Relaxed point defects in ZrIr2 (I41/amd)

Each is one defect in a periodic cell, named by the atoms that it adds and removes. Nearby atoms may have rearranged, and its site needn't be the most stable one. Unless it was free, the lattice is the bulk crystal's, which may come from another functional.

One interstitial O atom (Ir16OZr8), relaxed in r2SCAN with the lattice free:
25
Lattice="3.9715 3.9872 0 3.973 -3.9887 0 -5.9595 5.983 -12.5193" pbc="T T T"
Ir -0.001 2.98 -11.424
Ir -0.001 6.968 -11.427
Zr -1.987 4.974 -11.323
Zr 1.985 4.973 -11.281
Ir -1.986 3.004 -9.399
Ir -3.945 4.973 -9.43
Ir -0.029 4.975 -9.43
Ir -1.988 6.944 -9.399
Zr 1.985 4.973 -7.633
Zr -1.987 4.974 -7.474
Ir -0.001 2.98 -7.338
Ir -0.001 6.968 -7.334
O 1.985 4.973 -5.617
Ir 1.984 -0.927 -5.088
Ir 1.988 2.897 -5.088
Zr 0.058 0.991 -5.03
Zr 3.914 0.98 -5.03
Ir 3.972 -1.009 -3.062
Ir 1.986 0.985 -3.128
Ir 3.972 2.979 -3.07
Ir 5.958 0.984 -2.969
Zr 0.025 0.976 -1.174
Zr 3.947 0.994 -1.174
Ir 1.989 -1.01 -1.062
Ir 1.983 2.981 -1.062
